Relaxed structures from a DFT study of the bcc W(110) / 7 C atoms per nm² / bcc W(110) junction

They can include metastable forms and reference structures, such as a clean host or a free molecule. Learned potentials proposed many of the starting structures, and made any amorphous part.

The stack (C4W79), relaxed in r2SCAN under constraints:
83
Lattice="7.7624 0 0 2.5875 7.3185 0 0 0 34" pbc="T T F"
W 3.881 0 6.5
W 1.294 0.915 6.5
W 6.469 1.83 6.5
W 3.881 2.744 6.5
W 1.294 3.659 6.5
W 6.469 4.574 6.5
W 3.881 5.489 6.5
W 9.056 6.404 6.5
W 0 0 8.741
W 5.175 0.915 8.741
W 2.587 1.83 8.741
W 7.762 2.744 8.741
W 5.175 3.659 8.741
W 2.587 4.574 8.741
W 7.762 5.489 8.741
W 5.175 6.404 8.741
W 3.878 0.002 10.989
W 1.29 0.917 10.985
W 6.467 1.832 10.986
W 3.881 2.744 10.989
W 9.054 3.658 10.991
W 6.469 4.571 10.987
W 3.881 5.486 10.986
W 9.053 6.404 10.984
W 7.752 0 13.21
W 5.177 0.909 13.228
W 2.588 1.846 13.237
W 7.765 2.749 13.233
W 5.171 3.653 13.229
W 2.568 4.57 13.223
W 7.763 5.492 13.233
W 5.178 6.409 13.196
W 1.309 0.846 15.398
W 6.464 4.636 15.42
W 3.864 5.484 15.4
W 3.882 0.036 15.486
W 6.471 1.824 15.471
W 3.881 2.743 15.47
W 9.061 6.409 15.494
W 8.986 3.631 15.591
C 8.175 2.131 16.911
W 5.237 6.055 17.646
W 2.924 4.448 17.662
W 7.664 0.247 17.825
W 5.009 1.033 17.804
W 2.406 1.825 17.755
W 6.595 3.268 17.774
W 7.882 5.688 17.776
C 4.67 4.437 18.796
C 1.788 0.111 18.876
C 9.671 5.631 18.882
W 3.606 0.25 20.107
W 3.731 2.994 20.056
W 8.893 3.98 20.121
W 3.637 5.847 20.14
W 6.257 2.079 20.187
W 6.295 4.808 20.154
W 1.016 1.345 20.319
W 8.744 6.795 20.282
W 4.933 1.23 22.417
W 2.381 2.147 22.423
W 7.532 3.072 22.437
W 4.945 3.968 22.392
W 2.365 4.876 22.398
W 7.527 5.794 22.432
W 4.954 6.713 22.416
W 7.539 0.305 22.456
W 3.653 0.313 24.665
W 1.065 1.228 24.665
W 6.24 2.143 24.665
W 3.653 3.058 24.665
W 8.828 3.973 24.665
W 6.24 4.887 24.665
W 3.653 5.802 24.665
W 8.828 6.717 24.665
W 7.534 0.313 26.906
W 4.947 1.228 26.906
W 2.359 2.143 26.906
W 7.534 3.058 26.906
W 4.947 3.973 26.906
W 2.359 4.887 26.906
W 7.534 5.802 26.906
W 4.947 6.717 26.906

One of the parted halves (C3W40), relaxed in r2SCAN with the first 16 atoms held:
43
Lattice="7.7624 0 0 2.5875 7.3185 0 0 0 34" pbc="T T F"
W 3.881 0 6.5
W 1.294 0.915 6.5
W 6.469 1.83 6.5
W 3.881 2.744 6.5
W 1.294 3.659 6.5
W 6.469 4.574 6.5
W 3.881 5.489 6.5
W 9.056 6.404 6.5
W 0 0 8.741
W 5.175 0.915 8.741
W 2.587 1.83 8.741
W 7.762 2.744 8.741
W 5.175 3.659 8.741
W 2.587 4.574 8.741
W 7.762 5.489 8.741
W 5.175 6.404 8.741
W 1.292 0.913 10.988
W 6.469 1.83 10.97
W 3.883 2.746 10.988
W 9.055 3.662 10.998
W 6.47 4.574 10.987
W 3.881 5.489 10.97
W 9.055 6.404 10.987
W 6.47 7.316 10.998
W 2.587 1.83 13.223
W 5.198 3.676 13.164
W 10.326 7.302 13.164
W 5.169 0.916 13.257
W 7.768 2.744 13.257
W 2.586 4.57 13.257
W 7.762 5.489 13.268
W 5.176 6.408 13.257
W 1.208 0.855 15.39
W 6.468 1.83 15.37
W 3.965 2.805 15.39
W 6.461 4.572 15.427
W 3.881 5.489 15.371
W 9.063 6.406 15.427
W 3.811 0.096 15.632
W 1.363 3.564 15.632
C 2.586 1.83 16.496
C 8.157 4.93 16.778
C 7.366 6.048 16.778

One of the parted halves (CW40), relaxed in r2SCAN with the first 16 atoms held:
41
Lattice="7.7624 0 0 2.5875 7.3185 0 0 0 34" pbc="T T F"
W 3.526 0.563 24.79
W 0.939 1.478 24.79
W 6.114 2.393 24.79
W 3.526 3.308 24.79
W 8.701 4.222 24.79
W 6.114 5.137 24.79
W 3.526 6.052 24.79
W 8.701 6.967 24.79
W 7.407 0.563 27.031
W 4.82 1.478 27.031
W 2.232 2.393 27.031
W 7.407 3.308 27.031
W 4.82 4.222 27.031
W 2.233 5.137 27.031
W 7.407 6.052 27.031
W 4.82 6.967 27.031
C 3.522 6.058 17.011
W 7.438 0.523 18.059
W 4.841 1.494 18.144
W 2.232 2.393 18.143
W 7.387 3.292 18.144
W 4.79 4.263 18.06
W 2.184 5.102 18.12
W 7.408 6.052 18.143
W 4.869 7.002 18.12
W 3.565 0.59 20.336
W 0.947 1.465 20.285
W 6.114 2.393 20.276
W 3.518 3.32 20.286
W 8.662 4.196 20.336
W 6.102 5.147 20.285
W 3.526 6.052 20.326
W 8.713 6.957 20.285
W 7.406 0.566 22.544
W 4.823 1.48 22.544
W 7.405 3.306 22.544
W 4.822 4.22 22.544
W 2.229 5.135 22.546
W 4.824 6.969 22.546
W 2.232 2.393 22.555
W 7.408 6.052 22.555

One of the parted halves (CW40), relaxed in r2SCAN with the first 16 atoms held:
41
Lattice="7.7624 0 0 2.5875 7.3185 0 0 0 34" pbc="T T F"
W 3.881 0 6.5
W 1.294 0.915 6.5
W 6.469 1.83 6.5
W 3.881 2.744 6.5
W 1.294 3.659 6.5
W 6.469 4.574 6.5
W 3.881 5.489 6.5
W 9.056 6.404 6.5
W 0 0 8.741
W 5.175 0.915 8.741
W 2.587 1.83 8.741
W 7.762 2.744 8.741
W 5.175 3.659 8.741
W 2.587 4.574 8.741
W 7.762 5.489 8.741
W 5.175 6.404 8.741
W 3.88 0.003 10.987
W 1.296 0.916 10.987
W 6.469 1.83 10.976
W 3.879 2.743 10.987
W 1.296 3.657 10.987
W 6.465 4.571 10.985
W 3.881 5.489 10.976
W 9.06 6.406 10.985
W 0.039 0.027 13.195
W 5.183 0.901 13.245
W 7.754 2.758 13.246
W 5.136 3.632 13.195
W 2.576 4.584 13.247
W 7.762 5.489 13.204
W 5.187 6.394 13.246
W 2.587 1.83 13.255
W 1.315 0.931 15.387
W 6.47 1.83 15.389
W 3.862 2.729 15.387
W 6.42 4.539 15.41
W 3.881 5.489 15.388
W 9.106 6.439 15.41
W 9.026 3.7 15.471
W 6.5 7.278 15.471
C 7.768 5.482 16.519

One of the parted halves (C3W40), relaxed in r2SCAN with the first 16 atoms held:
43
Lattice="7.7624 0 0 2.5875 7.3185 0 0 0 34" pbc="T T F"
W 3.526 0.563 24.79
W 0.939 1.478 24.79
W 6.114 2.393 24.79
W 3.526 3.308 24.79
W 8.701 4.222 24.79
W 6.114 5.137 24.79
W 3.526 6.052 24.79
W 8.701 6.967 24.79
W 7.407 0.563 27.031
W 4.82 1.478 27.031
W 2.232 2.393 27.031
W 7.407 3.308 27.031
W 4.82 4.222 27.031
W 2.233 5.137 27.031
W 7.407 6.052 27.031
W 4.82 6.967 27.031
C 5.719 0.207 16.753
C 9.097 6.408 16.753
C 3.526 3.308 17.036
W 4.751 1.574 17.9
W 2.301 5.041 17.9
W 7.415 0.566 18.104
W 2.148 2.333 18.142
W 4.905 4.283 18.141
W 7.4 6.05 18.104
W 7.408 3.308 18.161
W 4.82 6.967 18.16
W 3.527 0.568 20.274
W 6.108 2.394 20.274
W 3.526 3.308 20.308
W 8.707 4.222 20.274
W 3.525 6.048 20.274
W 8.701 6.967 20.264
W 0.915 1.462 20.367
W 6.137 5.154 20.367
W 7.407 0.564 22.544
W 4.821 1.476 22.534
W 2.231 2.391 22.543
W 4.822 4.224 22.543
W 2.231 5.14 22.533
W 7.409 6.052 22.544
W 7.408 3.308 22.561
W 4.82 6.967 22.561

One of the parted halves (C4W40), relaxed in r2SCAN with the first 16 atoms held:
44
Lattice="7.7624 0 0 2.5875 7.3185 0 0 0 34" pbc="T T F"
W 3.526 0.563 24.79
W 0.939 1.478 24.79
W 6.114 2.393 24.79
W 3.526 3.308 24.79
W 8.701 4.222 24.79
W 6.114 5.137 24.79
W 3.526 6.052 24.79
W 8.701 6.967 24.79
W 7.407 0.563 27.031
W 4.82 1.478 27.031
W 2.232 2.393 27.031
W 7.407 3.308 27.031
W 4.82 4.222 27.031
W 2.233 5.137 27.031
W 7.407 6.052 27.031
W 4.82 6.967 27.031
C 5.677 0.173 16.747
C 9.026 6.352 16.741
C 1.228 0.965 16.906
C 3.578 3.321 17.076
W 4.785 1.597 17.911
W 2.285 5.034 17.916
W 7.425 0.552 18.019
W 2.121 2.304 18.058
W 7.408 6.047 18.139
W 4.859 6.911 18.123
W 7.384 3.33 18.172
W 4.919 4.3 18.167
W 3.528 0.583 20.264
W 6.117 2.386 20.273
W 3.537 3.316 20.329
W 8.715 4.209 20.272
W 3.517 6.051 20.266
W 8.685 6.955 20.297
W 0.917 1.456 20.357
W 6.133 5.152 20.387
W 7.403 0.563 22.549
W 4.818 1.475 22.538
W 2.233 2.394 22.547
W 4.819 4.218 22.541
W 2.234 5.141 22.541
W 7.412 6.052 22.543
W 7.41 3.303 22.56
W 4.82 6.967 22.556

One of the parted halves (C4W40), relaxed in r2SCAN with the first 16 atoms held:
44
Lattice="7.7624 0 0 2.5875 7.3185 0 0 0 34" pbc="T T F"
W 3.881 0 6.5
W 1.294 0.915 6.5
W 6.469 1.83 6.5
W 3.881 2.744 6.5
W 1.294 3.659 6.5
W 6.469 4.574 6.5
W 3.881 5.489 6.5
W 9.056 6.404 6.5
W 0 0 8.741
W 5.175 0.915 8.741
W 2.587 1.83 8.741
W 7.762 2.744 8.741
W 5.175 3.659 8.741
W 2.587 4.574 8.741
W 7.762 5.489 8.741
W 5.175 6.404 8.741
W 1.308 0.922 11.008
W 6.485 1.838 10.967
W 3.877 2.745 10.998
W 9.045 3.656 10.97
W 6.453 4.57 10.998
W 3.891 5.497 10.98
W 9.066 6.408 10.959
W 6.465 7.317 10.981
W 5.193 0.938 13.141
W 7.752 -0.001 13.234
W 7.748 2.744 13.249
W 5.17 3.645 13.248
W 2.574 4.563 13.156
W 7.78 5.512 13.193
W 2.588 1.841 13.315
W 5.158 6.405 13.26
W 9.098 6.387 15.349
W 4.143 0.303 15.386
W 8.978 3.655 15.437
W 6.543 4.847 15.383
W 3.682 5.023 15.437
W 1.331 0.699 15.511
W 6.401 1.968 15.592
C 5.154 6.384 15.652
C 5.062 3.527 15.906
W 3.436 2.462 16.495
C 7.966 2.098 16.821
C 1.52 2.234 17.113

One of the parted halves (W40), relaxed in r2SCAN with the first 16 atoms held:
40
Lattice="7.7624 0 0 2.5875 7.3185 0 0 0 34" pbc="T T F"
W 3.526 0.563 24.79
W 0.939 1.478 24.79
W 6.114 2.393 24.79
W 3.526 3.308 24.79
W 8.701 4.222 24.79
W 6.114 5.137 24.79
W 3.526 6.052 24.79
W 8.701 6.967 24.79
W 7.407 0.563 27.031
W 4.82 1.478 27.031
W 2.232 2.393 27.031
W 7.407 3.308 27.031
W 4.82 4.222 27.031
W 2.233 5.137 27.031
W 7.407 6.052 27.031
W 4.82 6.967 27.031
W 7.407 0.563 18.139
W 4.82 1.478 18.139
W 2.233 2.393 18.139
W 7.407 3.307 18.139
W 4.82 4.222 18.139
W 2.232 5.137 18.14
W 7.407 6.052 18.139
W 4.82 6.967 18.139
W 3.526 0.563 20.299
W 0.939 1.478 20.299
W 6.114 2.393 20.299
W 3.526 3.307 20.299
W 8.701 4.222 20.299
W 6.114 5.137 20.299
W 3.526 6.052 20.299
W 8.701 6.967 20.299
W 7.407 0.563 22.547
W 4.82 1.478 22.547
W 2.232 2.393 22.547
W 7.407 3.307 22.547
W 4.82 4.222 22.547
W 2.232 5.137 22.547
W 7.407 6.052 22.547
W 4.82 6.967 22.547

One of the parted halves (C2W40), relaxed in r2SCAN with the first 16 atoms held:
42
Lattice="7.7624 0 0 2.5875 7.3185 0 0 0 34" pbc="T T F"
W 3.881 0 6.5
W 1.294 0.915 6.5
W 6.469 1.83 6.5
W 3.881 2.744 6.5
W 1.294 3.659 6.5
W 6.469 4.574 6.5
W 3.881 5.489 6.5
W 9.056 6.404 6.5
W 0 0 8.741
W 5.175 0.915 8.741
W 2.587 1.83 8.741
W 7.762 2.744 8.741
W 5.175 3.659 8.741
W 2.587 4.574 8.741
W 7.762 5.489 8.741
W 5.175 6.404 8.741
W 3.883 0 10.985
W 1.294 0.914 10.996
W 6.467 1.828 10.985
W 3.88 2.743 10.973
W 1.295 3.66 10.985
W 6.469 4.574 10.996
W 3.88 5.487 10.986
W 9.058 6.404 10.973
W 5.176 0.913 13.161
W 7.763 2.742 13.233
W 2.588 4.572 13.162
W 5.174 6.404 13.233
W 0.004 0.001 13.258
W 2.585 1.825 13.258
W 5.178 3.66 13.255
W 7.76 5.485 13.254
W 3.905 0.005 15.402
W 6.447 1.821 15.402
W 3.876 2.738 15.38
W 1.309 3.674 15.403
W 3.867 5.469 15.402
W 9.063 6.405 15.381
W 1.294 0.913 15.624
W 6.469 4.573 15.556
C 7.833 2.643 16.566
C 5.108 6.497 16.565

One of the parted halves (C2W40), relaxed in r2SCAN with the first 16 atoms held:
42
Lattice="7.7624 0 0 2.5875 7.3185 0 0 0 34" pbc="T T F"
W 3.526 0.563 24.79
W 0.939 1.478 24.79
W 6.114 2.393 24.79
W 3.526 3.308 24.79
W 8.701 4.222 24.79
W 6.114 5.137 24.79
W 3.526 6.052 24.79
W 8.701 6.967 24.79
W 7.407 0.563 27.031
W 4.82 1.478 27.031
W 2.232 2.393 27.031
W 7.407 3.308 27.031
W 4.82 4.222 27.031
W 2.233 5.137 27.031
W 7.407 6.052 27.031
W 4.82 6.967 27.031
C 3.46 3.402 16.968
C 8.779 6.857 16.964
W 2.236 5.132 17.908
W 4.817 1.481 17.973
W 7.422 0.578 18.13
W 2.217 2.374 18.131
W 4.845 4.23 18.131
W 7.388 6.045 18.13
W 7.414 3.31 18.152
W 4.815 6.962 18.151
W 3.529 0.566 20.276
W 6.111 2.39 20.276
W 3.525 3.309 20.299
W 8.704 4.225 20.275
W 3.523 6.049 20.275
W 8.702 6.966 20.299
W 0.938 1.477 20.369
W 6.114 5.137 20.37
W 7.408 0.565 22.546
W 4.82 1.478 22.535
W 2.232 2.391 22.546
W 4.822 4.223 22.546
W 2.232 5.137 22.536
W 7.406 6.051 22.546
W 7.409 3.308 22.559
W 4.819 6.966 22.559

One of the parted halves (C3W40), relaxed in r2SCAN with the first 16 atoms held:
43
Lattice="7.7624 0 0 2.5875 7.3185 0 0 0 34" pbc="T T F"
W 3.881 0 6.5
W 1.294 0.915 6.5
W 6.469 1.83 6.5
W 3.881 2.744 6.5
W 1.294 3.659 6.5
W 6.469 4.574 6.5
W 3.881 5.489 6.5
W 9.056 6.404 6.5
W 0 0 8.741
W 5.175 0.915 8.741
W 2.587 1.83 8.741
W 7.762 2.744 8.741
W 5.175 3.659 8.741
W 2.587 4.574 8.741
W 7.762 5.489 8.741
W 5.175 6.404 8.741
W 1.292 0.917 10.986
W 6.469 1.83 10.976
W 3.872 2.742 10.971
W 9.051 3.663 10.987
W 6.475 4.579 10.99
W 3.873 5.492 10.983
W 9.053 6.404 10.995
W 6.463 7.315 10.989
W 5.17 0.885 13.228
W 2.589 1.844 13.22
W 7.757 2.763 13.247
W 5.132 3.641 13.16
W 2.561 4.594 13.237
W 7.783 5.485 13.246
W 5.18 6.391 13.237
W 0.009 0.02 13.257
W 1.461 0.865 15.446
W 6.37 1.937 15.359
W 3.806 2.715 15.377
W 6.244 4.493 15.372
W 3.854 5.405 15.363
W 6.567 7.26 15.405
W 8.905 3.705 15.611
W 9.419 6.72 15.762
C 7.82 5.568 16.015
C 8.115 2.212 16.765
C 7.577 0.957 16.888

One of the parted halves (CW40), relaxed in r2SCAN with the first 16 atoms held:
41
Lattice="7.7624 0 0 2.5875 7.3185 0 0 0 34" pbc="T T F"
W 3.526 0.563 24.79
W 0.939 1.478 24.79
W 6.114 2.393 24.79
W 3.526 3.308 24.79
W 8.701 4.222 24.79
W 6.114 5.137 24.79
W 3.526 6.052 24.79
W 8.701 6.967 24.79
W 7.407 0.563 27.031
W 4.82 1.478 27.031
W 2.232 2.393 27.031
W 7.407 3.308 27.031
W 4.82 4.222 27.031
W 2.233 5.137 27.031
W 7.407 6.052 27.031
W 4.82 6.967 27.031
C 6.112 2.394 17.011
W 7.378 0.603 18.06
W 4.771 1.442 18.121
W 2.233 2.392 18.143
W 7.457 3.343 18.121
W 4.851 4.182 18.06
W 2.253 5.153 18.144
W 7.408 6.052 18.143
W 4.799 6.951 18.144
W 3.488 0.536 20.336
W 0.927 1.488 20.285
W 6.114 2.393 20.326
W 3.538 3.297 20.285
W 8.74 4.249 20.335
W 6.122 5.124 20.286
W 3.526 6.052 20.276
W 8.694 6.98 20.285
W 7.409 0.56 22.544
W 4.816 1.475 22.546
W 7.412 3.31 22.546
W 4.818 4.225 22.544
W 2.235 5.139 22.544
W 4.817 6.965 22.544
W 2.232 2.393 22.555
W 7.408 6.052 22.555
